Relaxed structures from a DFT study of interstitial C near the interface of SiO2 on the polar faces of 4H-SiC

They can include metastable forms and reference structures, such as a clean host or a free molecule. Learned potentials proposed many of the starting structures, and made any amorphous part.

A periodic cell (C92H8O63Si120, charge +2), relaxed in r2SCAN:
283
Lattice="11.0972 0 0 -0.4268 11.089 0 -0.8096 0.6209 25.9901" pbc="T T T"
C 4.076 4.614 0.5
C 4.945 1.624 0.638
C 9.283 5.992 0.582
C 3.198 7.616 0.626
C 10.86 0.113 0.743
C 7.973 1.025 0.729
C 0.996 5.287 0.748
C 6.18 6.835 0.691
C 8.305 9.017 0.675
C 2.325 10.551 0.738
C 1.901 2.373 0.75
C 10.033 3.024 0.815
C 7.056 3.878 0.77
C 0.202 8.279 0.795
C 5.319 9.799 0.77
Si 3.638 2.887 1.226
Si 2.774 5.842 1.155
Si 7.928 7.261 1.223
Si 6.603 2.165 1.341
Si 8.773 4.323 1.35
Si 5.749 5.11 1.282
Si 4.902 8.067 1.322
Si 1.914 8.81 1.329
Si 7.047 10.301 1.254
Si 4.043 11.03 1.341
Si 1.467 0.653 1.363
Si 0.62 3.56 1.393
Si -0.221 6.568 1.405
Si 9.998 9.5 1.353
Si 9.645 1.349 1.497
C 2.764 5.826 3.115
C 1.48 0.655 3.248
C 6.607 2.133 3.226
C 3.632 2.881 3.157
C 8.753 4.346 3.232
C 5.741 5.092 3.184
C 7.912 7.285 3.156
C 4.896 8.053 3.205
C 1.92 8.791 3.22
C 10.015 9.511 3.241
C 7.05 10.292 3.175
C 4.046 11.019 3.226
C 9.613 1.369 3.331
C 0.635 3.591 3.266
C -0.22 6.559 3.261
Si 6.18 0.41 3.848
Si 3.194 1.163 3.846
Si 5.318 3.373 3.834
Si 2.352 4.113 3.817
Si 7.454 5.583 3.825
Si 4.459 6.326 3.812
Si 1.503 7.059 3.83
Si 6.617 8.542 3.795
Si 0.219 1.88 3.918
Si 8.308 2.624 3.872
Si 10.452 4.833 3.878
Si 9.588 7.792 3.861
Si 3.621 9.291 3.852
Si 0.629 10.014 3.868
Si 8.735 10.735 3.889
C 6.18 0.398 5.743
C 5.322 3.363 5.735
C 2.354 4.109 5.73
C 7.452 5.582 5.724
C 4.462 6.326 5.717
C 1.5 7.056 5.731
C 9.592 7.793 5.75
C 6.607 8.543 5.708
C 3.619 9.287 5.748
C 3.193 1.155 5.751
C 0.21 1.88 5.791
C 8.306 2.619 5.757
C 10.452 4.835 5.758
C 0.631 10.014 5.764
C 8.733 10.738 5.771
Si 1.493 0.65 6.399
Si 9.588 1.379 6.381
Si 6.597 2.118 6.37
Si 3.623 2.873 6.383
Si 0.649 3.612 6.377
Si 8.737 4.346 6.362
Si 5.742 5.094 6.351
Si 2.772 5.827 6.375
Si -0.207 6.563 6.361
Si 7.878 7.309 6.351
Si 4.9 8.048 6.357
Si 1.919 8.78 6.38
Si 10.021 9.514 6.39
Si 7.027 10.255 6.384
Si 4.048 11.007 6.384
C 8.733 4.346 8.241
C 5.73 5.1 8.236
C -0.209 6.57 8.239
C 7.865 7.32 8.229
C 1.482 0.658 8.288
C 9.578 1.379 8.255
C 6.584 2.113 8.254
C 3.616 2.873 8.282
C 0.647 3.617 8.257
C 2.763 5.831 8.274
C 4.892 8.052 8.256
C 1.911 8.784 8.272
C 10.014 9.523 8.276
C 7.016 10.265 8.278
C 4.038 11.008 8.282
Si 6.996 3.842 8.838
Si 9.168 6.101 8.827
Si 7.878 0.9 8.918
Si 4.888 1.636 8.943
Si 1.915 2.386 8.929
Si 10.043 3.093 8.855
Si 4.039 4.594 8.92
Si 1.059 5.333 8.913
Si 6.17 6.817 8.889
Si 3.196 7.552 8.917
Si 0.204 8.286 8.902
Si 8.301 9.031 8.904
Si 5.314 9.768 8.923
Si 2.337 10.507 8.917
Si -0.659 11.251 8.911
C 10.049 3.083 10.717
C 6.979 3.838 10.687
C 9.158 6.111 10.675
C 7.874 0.911 10.827
C 1.904 2.399 10.832
C 4.035 4.598 10.825
C 1.049 5.333 10.82
C 6.162 6.82 10.784
C 3.191 7.558 10.822
C 0.19 8.285 10.79
C 8.29 9.035 10.798
C 5.305 9.774 10.826
C 2.323 10.513 10.802
C -0.672 11.265 10.8
C 4.876 1.64 10.869
Si 8.72 4.352 11.114
Si 1.464 0.668 11.424
Si 5.763 5.087 11.403
Si -0.265 6.554 11.411
Si 7.873 7.293 11.402
Si 1.888 8.792 11.431
Si 10.005 9.536 11.409
Si 9.578 1.418 11.471
Si 6.599 2.157 11.465
Si 3.594 2.894 11.518
Si 0.597 3.615 11.474
Si 2.757 5.837 11.469
Si 4.895 8.053 11.479
Si 7.011 10.273 11.457
Si 4.012 10.99 11.492
C 8.739 4.321 12.836
C 1.468 0.665 13.275
C 5.812 5.067 13.277
C -0.291 6.521 13.307
C 7.895 7.257 13.293
C 1.869 8.785 13.299
C 10.008 9.546 13.271
C 7.01 10.271 13.343
C 9.577 1.44 13.438
C 6.613 2.167 13.389
C 0.559 3.614 13.417
C 2.777 5.847 13.368
C 4.914 8.044 13.415
C 4.007 10.968 13.405
C 3.575 2.908 13.475
Si 7.628 5.428 13.821
Si 8.344 2.87 13.905
Si 10.186 4.785 13.875
Si 4.545 6.289 13.943
Si 1.411 7.065 13.916
Si 9.588 7.806 13.866
Si 0.605 10.036 13.905
Si 6.149 0.424 13.985
Si 3.15 1.135 13.991
Si 0.216 1.864 14.016
Si 5.338 3.404 13.985
Si 6.654 8.518 13.989
Si 8.719 10.768 13.952
Si 2.234 4.189 14.07
Si 3.543 9.207 14.053
C 8.707 4.4 15.166
H 1.245 7.14 15.361
O 9.534 7.939 15.49
O 0.648 10.202 15.545
O 5.99 0.464 15.588
O 2.933 1.007 15.617
O 5.499 3.617 15.608
O 4.78 6.151 15.563
O 6.989 8.554 15.614
O 8.729 10.512 15.577
O 0.414 1.652 15.668
O 1.96 4.478 15.674
O 3.299 8.934 15.658
Si 8.488 9.002 16.158
Si 1.503 0.53 16.254
H 8.685 4.442 16.252
Si 5.162 4.902 16.544
H 10.366 1.764 17.139
Si 2.368 5.124 17.123
O 2.427 6.74 17.095
Si 3.054 8.239 17.129
Si 6.165 0.771 17.159
O 7.388 1.815 17.297
O 3.848 4.546 17.411
O 6.254 5.279 17.661
O 8.778 8.945 17.717
O 4.825 1.45 17.789
O 4.526 8.178 17.773
O 6.07 10.414 17.824
O 1.163 11.483 17.853
O 9.942 1.484 17.96
O 2.057 9.095 18.072
O 1.457 4.591 18.344
Si 8.543 2.136 18.389
O 8.693 3.752 18.54
Si 5.566 9.083 18.603
O 8.93 6.444 18.686
Si 8.386 7.955 18.934
O 6.77 8.081 19.005
Si 1.429 10.297 18.965
Si 4.511 2.238 19.185
Si 5.859 5.039 19.261
O 2.965 2.679 19.36
O 5.489 3.478 19.413
Si 8.676 5.056 19.504
Si 1.805 3.744 19.702
H 4.785 5.918 19.707
O 0.044 9.95 19.711
O 8.062 1.409 19.754
O 4.82 9.599 19.926
O 7.199 5.247 20.143
O 0.465 2.977 20.2
O 2.461 10.669 20.171
O 4.909 1.187 20.338
O 9.046 8.502 20.288
O 9.747 4.83 20.689
Si 4.009 10.774 20.659
O 2.237 4.755 20.93
Si 10.039 9.639 20.856
Si 8.586 1.108 21.247
Si -0.59 3.535 21.314
O 9.174 10.937 21.273
O 9.432 2.413 21.714
O 5.801 7.386 21.762
C 6.416 8.331 21.783
O 0.646 6.588 22.021
O 7.286 0.876 22.201
O -0.365 9.019 22.188
O 4.441 10.63 22.216
Si 1.455 5.209 22.29
O 0.314 4.067 22.573
Si -0.04 7.671 22.999
Si 5.573 11.451 23.047
O 2.437 5.476 23.564
O 9.651 7.133 23.705
O 5.226 1.5 23.873
O 1.091 7.939 24.143
O 4.126 3.686 24.201
O 9.742 2.13 24.32
O 8.619 4.646 24.321
O 5.045 5.981 24.297
O 3.957 8.207 24.274
O 2.373 10.118 24.317
O 6.106 10.516 24.251
O 8.681 10.453 24.308
O -0.017 11.3 24.313
O 2.618 1.594 24.364
O 6.785 8.137 24.394
Si 3.653 5.152 24.587
Si 4.081 2.192 24.736
Si 5.322 7.489 24.82
Si 2.445 8.567 24.763
Si 7.337 9.662 24.811
Si 10.041 0.61 24.854
Si 9.312 6.056 24.886
Si 1.488 11.328 24.876
Si 8.76 3.186 25.077
O 7.446 2.133 25.34
O -0.215 5.704 25.355
H 1.003 3.014 25.645
H 6.256 4.487 25.665
H -0.628 8.868 25.689
H 4.479 10.426 25.667

A periodic cell (C92H8O63Si120, charge +1, net moment 1 μB), relaxed in r2SCAN:
283
Lattice="11.0972 0 0 -0.4268 11.089 0 -0.8096 0.6209 25.9901" pbc="T T T"
C 4.076 4.614 0.503
C 4.946 1.624 0.641
C 9.283 5.993 0.585
C 3.198 7.614 0.63
C 10.861 0.114 0.747
C 7.972 1.023 0.739
C 6.181 6.834 0.695
C 8.305 9.017 0.678
C 2.326 10.55 0.743
C 1.901 2.371 0.755
C 10.034 3.024 0.82
C 7.057 3.878 0.774
C 0.997 5.286 0.759
C 0.202 8.279 0.799
C 5.32 9.799 0.774
Si 3.639 2.884 1.23
Si 2.774 5.84 1.161
Si 7.931 7.259 1.227
Si 6.608 2.163 1.345
Si 5.751 5.108 1.287
Si 4.904 8.067 1.327
Si 1.915 8.808 1.334
Si 7.05 10.301 1.26
Si 4.046 11.029 1.345
Si 1.469 0.652 1.367
Si 0.624 3.56 1.396
Si 8.775 4.321 1.354
Si -0.216 6.566 1.409
Si 10.002 9.498 1.357
Si 9.645 1.347 1.5
C 2.764 5.826 3.119
C 6.606 2.134 3.23
C 3.632 2.881 3.16
C 8.752 4.346 3.236
C 5.74 5.092 3.188
C 7.912 7.285 3.158
C 4.896 8.053 3.208
C 1.92 8.791 3.223
C 10.014 9.511 3.244
C 7.05 10.292 3.179
C 4.046 11.019 3.229
C 1.48 0.654 3.251
C 9.613 1.369 3.333
C 0.634 3.59 3.27
C -0.22 6.559 3.265
Si 6.182 0.41 3.849
Si 3.195 1.162 3.848
Si 5.32 3.371 3.837
Si 2.353 4.111 3.819
Si 7.455 5.582 3.827
Si 4.46 6.324 3.814
Si 1.504 7.057 3.832
Si 6.618 8.541 3.797
Si 0.22 1.879 3.919
Si 8.31 2.622 3.874
Si 10.454 4.832 3.88
Si 9.59 7.79 3.863
Si 3.622 9.29 3.854
Si 0.63 10.013 3.87
Si 8.737 10.734 3.891
C 6.179 0.398 5.744
C 5.321 3.364 5.738
C 2.353 4.109 5.731
C 7.452 5.582 5.727
C 4.462 6.326 5.719
C 1.499 7.056 5.733
C 6.606 8.543 5.71
C 3.193 1.156 5.753
C 0.209 1.88 5.793
C 8.306 2.619 5.759
C 10.451 4.835 5.76
C 9.591 7.793 5.752
C 3.618 9.287 5.75
C 0.63 10.014 5.766
C 8.733 10.738 5.772
Si 1.491 0.651 6.4
Si 9.587 1.38 6.381
Si 6.596 2.12 6.37
Si 3.622 2.875 6.383
Si 0.648 3.613 6.377
Si 8.736 4.347 6.363
Si 5.74 5.095 6.351
Si 2.771 5.828 6.375
Si -0.209 6.563 6.361
Si 7.876 7.309 6.352
Si 4.899 8.049 6.358
Si 1.917 8.78 6.38
Si 10.019 9.514 6.391
Si 7.025 10.256 6.384
Si 4.047 11.008 6.384
C 8.733 4.346 8.242
C 5.73 5.1 8.237
C -0.21 6.57 8.24
C 7.865 7.32 8.23
C 1.482 0.658 8.289
C 9.578 1.379 8.255
C 6.584 2.113 8.255
C 3.616 2.873 8.283
C 0.646 3.616 8.257
C 2.762 5.83 8.275
C 4.892 8.052 8.257
C 1.91 8.784 8.273
C 10.014 9.522 8.277
C 7.016 10.265 8.279
C 4.038 11.008 8.282
Si 6.996 3.843 8.837
Si 9.166 6.101 8.826
Si 7.877 0.902 8.916
Si 4.886 1.637 8.941
Si 1.913 2.387 8.927
Si 10.041 3.093 8.853
Si 4.038 4.595 8.918
Si 1.057 5.334 8.911
Si 6.169 6.817 8.888
Si 3.194 7.553 8.915
Si 0.202 8.287 8.901
Si 8.3 9.031 8.903
Si 5.313 9.769 8.922
Si 2.335 10.508 8.916
Si -0.66 11.252 8.909
C 10.048 3.084 10.714
C 6.98 3.838 10.687
C 9.158 6.11 10.675
C 7.874 0.911 10.826
C 1.904 2.399 10.832
C 4.035 4.598 10.825
C 1.048 5.332 10.82
C 6.162 6.819 10.785
C 3.19 7.557 10.822
C 0.19 8.284 10.79
C 8.29 9.035 10.798
C 5.305 9.773 10.826
C 2.322 10.513 10.802
C -0.672 11.264 10.799
C 4.876 1.64 10.868
Si 8.724 4.348 11.111
Si 1.466 0.666 11.419
Si 5.765 5.084 11.399
Si -0.264 6.552 11.406
Si 7.875 7.291 11.398
Si 1.89 8.79 11.427
Si 10.006 9.534 11.404
Si 9.58 1.416 11.463
Si 6.6 2.155 11.459
Si 3.594 2.892 11.512
Si 0.598 3.613 11.467
Si 2.758 5.835 11.464
Si 4.896 8.051 11.474
Si 7.012 10.271 11.452
Si 4.013 10.989 11.487
C 8.734 4.326 12.834
C 1.467 0.666 13.274
C 5.809 5.069 13.277
C -0.293 6.522 13.305
C 7.893 7.259 13.292
C 1.868 8.785 13.297
C 10.007 9.548 13.27
C 7.009 10.271 13.341
C 9.575 1.441 13.436
C 6.612 2.168 13.387
C 0.557 3.614 13.416
C 2.775 5.847 13.367
C 4.912 8.044 13.415
C 4.006 10.969 13.404
C 3.573 2.908 13.473
Si 7.628 5.428 13.815
Si 8.345 2.87 13.897
Si 10.186 4.784 13.867
Si 4.544 6.289 13.936
Si 1.411 7.064 13.909
Si 9.588 7.806 13.859
Si 0.606 10.034 13.898
Si 8.719 10.768 13.944
Si 6.15 0.424 13.977
Si 3.149 1.134 13.984
Si 0.215 1.863 14.008
Si 5.337 3.403 13.976
Si 6.654 8.518 13.982
Si 3.544 9.207 14.044
Si 2.234 4.187 14.061
C 8.709 4.398 15.162
H 1.247 7.139 15.354
O 9.534 7.939 15.487
O 0.649 10.199 15.543
O 5.993 0.464 15.585
O 2.932 1.008 15.614
O 5.495 3.613 15.605
O 4.774 6.151 15.562
O 6.986 8.556 15.612
O 8.728 10.513 15.574
O 0.41 1.649 15.665
O 1.966 4.475 15.672
O 3.301 8.937 15.656
Si 8.487 9.002 16.148
Si 1.502 0.529 16.245
H 8.687 4.439 16.248
Si 5.162 4.901 16.535
H 10.353 1.744 17.115
Si 2.371 5.124 17.116
O 2.428 6.74 17.097
Si 3.054 8.239 17.12
Si 6.162 0.774 17.151
O 7.383 1.819 17.302
O 3.851 4.548 17.413
O 6.254 5.277 17.655
O 8.777 8.945 17.71
O 4.822 1.453 17.784
O 4.525 8.18 17.773
O 6.066 10.419 17.826
O 1.163 11.48 17.847
O 9.942 1.487 17.951
O 2.059 9.093 18.071
O 1.46 4.594 18.341
Si 8.544 2.136 18.385
O 8.693 3.751 18.545
Si 5.565 9.085 18.599
O 8.929 6.445 18.686
Si 8.386 7.958 18.927
O 6.77 8.083 19.002
Si 1.43 10.297 18.959
Si 4.509 2.239 19.18
Si 5.857 5.04 19.252
O 2.963 2.679 19.361
O 5.486 3.479 19.413
Si 8.673 5.058 19.504
Si 1.805 3.749 19.699
H 4.784 5.92 19.698
O 0.048 9.951 19.712
O 8.069 1.406 19.753
O 4.821 9.598 19.926
O 7.195 5.249 20.139
O 0.463 2.984 20.195
O 2.463 10.671 20.166
O 4.91 1.188 20.332
O 9.047 8.505 20.281
O 9.742 4.832 20.692
Si 4.011 10.775 20.657
O 2.237 4.757 20.929
Si 10.042 9.637 20.856
Si 8.588 1.106 21.248
Si -0.59 3.537 21.314
O 9.177 10.936 21.273
O 9.435 2.413 21.712
O 5.791 7.38 21.76
C 6.414 8.319 21.783
O 0.645 6.585 22.023
O 7.285 0.877 22.196
O -0.366 9.013 22.186
O 4.443 10.634 22.213
Si 1.458 5.209 22.294
O 0.316 4.065 22.571
Si -0.041 7.667 23.006
Si 5.573 11.455 23.051
O 2.44 5.474 23.565
O 9.649 7.129 23.705
O 5.224 1.505 23.868
O 1.094 7.937 24.141
O 4.123 3.686 24.203
O 6.108 10.518 24.249
O 9.745 2.132 24.322
O 8.62 4.646 24.323
O 5.042 5.983 24.298
O 3.956 8.208 24.277
O 2.369 10.116 24.319
O 8.679 10.458 24.31
O -0.017 11.303 24.317
O 2.621 1.59 24.366
O 6.78 8.141 24.393
Si 3.653 5.151 24.598
Si 4.082 2.193 24.745
Si 5.321 7.49 24.829
Si 2.445 8.567 24.772
Si 7.337 9.664 24.819
Si 10.042 0.614 24.864
Si 9.314 6.054 24.895
Si 1.488 11.327 24.885
Si 8.76 3.186 25.085
O 7.447 2.134 25.341
O -0.215 5.703 25.357
H 1.001 3.012 25.65
H 6.258 4.488 25.669
H -0.628 8.869 25.693
H 4.479 10.427 25.671

A periodic cell (C92H8O63Si120, charge +1, net moment 1 μB), relaxed in r2SCAN:
283
Lattice="11.0972 0 0 -0.4268 11.089 0 -0.8096 0.6209 25.9901" pbc="T T T"
C 4.044 4.597 0.514
C 3.186 7.64 0.586
C 7.991 1.101 0.73
C 4.956 1.638 0.691
C 0.919 5.373 0.704
C 6.157 6.874 0.669
C 8.315 9.128 0.655
C 10.896 0.23 0.792
C 1.9 2.429 0.772
C 9.999 3.147 0.834
C 7.032 3.926 0.771
C 0.203 8.359 0.78
C 5.332 9.839 0.766
C 2.343 10.597 0.757
C 9.151 6.142 0.902
Si 2.74 5.868 1.132
Si 3.637 2.897 1.277
Si 5.724 5.131 1.298
Si 7.85 7.397 1.306
Si 4.879 8.113 1.312
Si 1.92 8.854 1.329
Si 7.048 10.386 1.265
Si 1.5 0.716 1.413
Si 6.611 2.21 1.367
Si 0.606 3.637 1.379
Si 8.725 4.391 1.395
Si -0.238 6.658 1.413
Si 10.029 9.595 1.37
Si 4.056 11.057 1.385
Si 9.647 1.446 1.518
C 2.743 5.87 3.095
C 6.606 2.188 3.243
C 3.628 2.919 3.184
C 5.724 5.144 3.186
C 7.868 7.38 3.204
C 4.88 8.1 3.194
C 1.914 8.837 3.216
C 10.011 9.576 3.243
C 7.043 10.356 3.178
C 1.489 0.709 3.277
C 9.607 1.439 3.341
C 0.624 3.658 3.253
C 8.727 4.409 3.269
C -0.236 6.626 3.271
C 4.046 11.058 3.252
Si 2.345 4.157 3.825
Si 7.432 5.645 3.848
Si 4.441 6.372 3.812
Si 1.496 7.106 3.836
Si 6.584 8.618 3.827
Si 6.178 0.464 3.869
Si 3.199 1.204 3.882
Si 0.221 1.939 3.927
Si 8.301 2.676 3.903
Si 5.315 3.417 3.855
Si 10.444 4.891 3.887
Si 9.578 7.858 3.878
Si 3.611 9.332 3.868
Si 0.632 10.063 3.882
Si 8.733 10.798 3.899
C 5.315 3.41 5.746
C 2.344 4.152 5.731
C 7.438 5.634 5.736
C 4.449 6.37 5.715
C 1.49 7.099 5.732
C 6.587 8.597 5.724
C 6.173 0.446 5.754
C 3.19 1.197 5.771
C 0.204 1.929 5.794
C 8.298 2.666 5.774
C 10.441 4.882 5.762
C 9.579 7.843 5.757
C 3.608 9.327 5.756
C 0.623 10.057 5.77
C 8.725 10.787 5.774
Si 1.483 0.696 6.41
Si 9.581 1.426 6.392
Si 6.586 2.166 6.387
Si 3.614 2.92 6.395
Si 0.639 3.659 6.386
Si 8.725 4.395 6.375
Si 5.726 5.141 6.362
Si 2.759 5.87 6.381
Si -0.22 6.61 6.369
Si 7.861 7.361 6.363
Si 4.882 8.091 6.372
Si 1.906 8.822 6.39
Si 10.01 9.562 6.401
Si 7.017 10.307 6.399
Si 4.04 11.049 6.399
C 8.726 4.382 8.247
C 5.723 5.134 8.242
C -0.218 6.606 8.242
C 7.858 7.355 8.235
C 1.475 0.691 8.293
C 9.573 1.413 8.259
C 6.578 2.148 8.263
C 3.61 2.908 8.288
C 0.639 3.651 8.259
C 2.755 5.864 8.276
C 4.884 8.083 8.263
C 1.903 8.816 8.276
C 10.008 9.557 8.28
C 7.012 10.3 8.286
C 4.033 11.039 8.289
Si 6.987 3.879 8.845
Si 9.158 6.135 8.832
Si 7.87 0.937 8.923
Si 4.878 1.671 8.947
Si 1.905 2.422 8.93
Si 10.033 3.128 8.857
Si 4.029 4.63 8.924
Si 1.048 5.368 8.914
Si 6.16 6.851 8.895
Si 3.185 7.585 8.921
Si 0.193 8.322 8.906
Si 8.293 9.066 8.909
Si 5.306 9.801 8.928
Si 2.327 10.541 8.92
Si -0.669 11.287 8.915
C 10.041 3.107 10.716
C 6.975 3.86 10.694
C 9.154 6.131 10.679
C 7.87 0.933 10.831
C 1.899 2.422 10.832
C 4.03 4.622 10.828
C 1.043 5.356 10.821
C 6.159 6.841 10.789
C 3.185 7.579 10.824
C 0.185 8.308 10.794
C 8.289 9.056 10.8
C 5.303 9.793 10.83
C 2.318 10.535 10.804
C -0.677 11.286 10.804
C 4.871 1.661 10.872
Si 8.723 4.366 11.115
Si 1.463 0.686 11.416
Si 5.762 5.103 11.402
Si -0.266 6.572 11.406
Si 7.874 7.309 11.398
Si 1.889 8.809 11.426
Si 10.004 9.553 11.407
Si 9.577 1.435 11.465
Si 6.597 2.172 11.463
Si 3.591 2.912 11.507
Si 0.593 3.633 11.462
Si 2.755 5.854 11.464
Si 4.893 8.068 11.473
Si 7.014 10.287 11.45
Si 4.011 11.006 11.485
C 8.725 4.341 12.839
C 1.464 0.68 13.271
C 5.803 5.082 13.284
C -0.296 6.536 13.306
C 7.891 7.273 13.292
C 1.868 8.798 13.299
C 10.004 9.56 13.276
C 7.011 10.277 13.337
C 9.57 1.451 13.446
C 6.607 2.173 13.398
C 0.55 3.627 13.411
C 2.768 5.86 13.371
C 4.907 8.052 13.415
C 4.004 10.979 13.403
C 3.569 2.923 13.467
Si 7.624 5.441 13.815
Si 8.343 2.88 13.898
Si 10.183 4.795 13.864
Si 4.538 6.296 13.939
Si 1.407 7.076 13.908
Si 9.585 7.816 13.86
Si 0.607 10.046 13.889
Si 6.154 0.417 13.967
Si 3.151 1.148 13.968
Si 0.211 1.876 14
Si 5.333 3.41 13.973
Si 2.228 4.193 14.049
Si 6.649 8.523 13.973
Si 3.545 9.21 14.044
Si 8.716 10.773 13.954
C 8.708 4.41 15.164
H 1.244 7.155 15.354
O 9.527 7.937 15.492
O 0.659 10.207 15.534
O 2.943 1.028 15.6
O 5.49 3.608 15.607
O 4.756 6.146 15.572
O 6.969 8.545 15.608
O 8.716 10.498 15.589
O 5.598 11.456 15.58
O 0.411 1.658 15.661
O 1.953 4.459 15.666
O 3.321 8.904 15.661
Si 1.515 0.541 16.219
Si 8.465 8.983 16.152
H 8.69 4.447 16.251
Si 5.142 4.889 16.534
Si 6.179 0.657 17.144
H 10.354 1.698 17.085
Si 2.351 5.088 17.114
O 2.395 6.704 17.115
Si 3.051 8.193 17.112
O 7.402 1.689 17.319
O 3.834 4.524 17.414
O 4.84 1.355 17.743
O 6.215 5.248 17.684
O 8.712 8.882 17.724
O 4.502 8.104 17.815
O 1.193 11.479 17.817
O 9.976 1.451 17.942
O 6.042 10.32 17.868
O 2.056 9.067 18.044
O 1.456 4.517 18.343
Si 8.558 2.043 18.384
O 8.624 3.665 18.523
O 8.87 6.368 18.692
Si 5.54 8.995 18.658
Si 8.352 7.888 18.944
Si 1.426 10.281 18.903
Si 4.486 2.129 19.122
O 6.745 8.011 19.099
O 2.908 2.465 19.197
Si 5.789 4.972 19.264
O 5.39 3.415 19.402
Si 8.598 4.969 19.479
Si 1.806 3.554 19.615
O -0.007 9.97 19.575
H 4.742 5.865 19.75
O 8.137 1.306 19.773
O 4.808 9.502 19.998
O 0.422 2.873 20.133
O 7.135 5.146 20.153
O 2.427 10.599 20.161
O 4.892 1.102 20.299
O 9.072 8.429 20.281
O 9.676 4.718 20.651
Si 3.974 10.704 20.658
Si 10.097 9.571 20.777
O 2.409 4.382 20.904
Si 8.616 0.991 21.276
Si -0.619 3.446 21.25
O 9.201 10.806 21.332
O 1.224 6.523 21.705
O 9.466 2.295 21.763
O -0.091 8.919 21.969
O 7.269 0.75 22.184
Si 1.603 5.004 22.163
O 4.374 10.603 22.233
O 0.293 4.074 22.444
Si 0.366 7.53 22.632
O 10.118 6.676 22.999
Si 5.603 11.248 23.061
O 2.346 5.085 23.601
O 1.299 7.793 23.942
O 6.249 10.043 24.002
O 5.362 1.192 24.12
O 8.608 4.65 24.191
O 4.771 5.94 24.232
O 4.335 3.572 24.256
Si 9.465 6.029 24.312
O 6.807 7.211 24.258
O 4.04 8.305 24.252
O 8.525 8.575 24.34
O 2.297 10.098 24.296
O 8.597 11.086 24.298
O 0.024 11.432 24.336
O 2.738 1.568 24.36
O 9.977 2.445 24.436
C 8.069 7.377 24.404
Si 3.575 4.942 24.63
Si 2.486 8.562 24.721
Si 4.207 2.086 24.814
Si 5.207 7.347 24.832
Si 7.626 9.944 24.823
Si 10.176 0.921 24.938
Si 1.528 11.359 24.904
Si 8.782 3.303 25.11
O 7.512 2.215 25.324
O -0.332 5.962 25.294
H 1.036 3.051 25.665
H 6.243 4.516 25.666
H -0.609 8.945 25.674
H 4.483 10.468 25.663
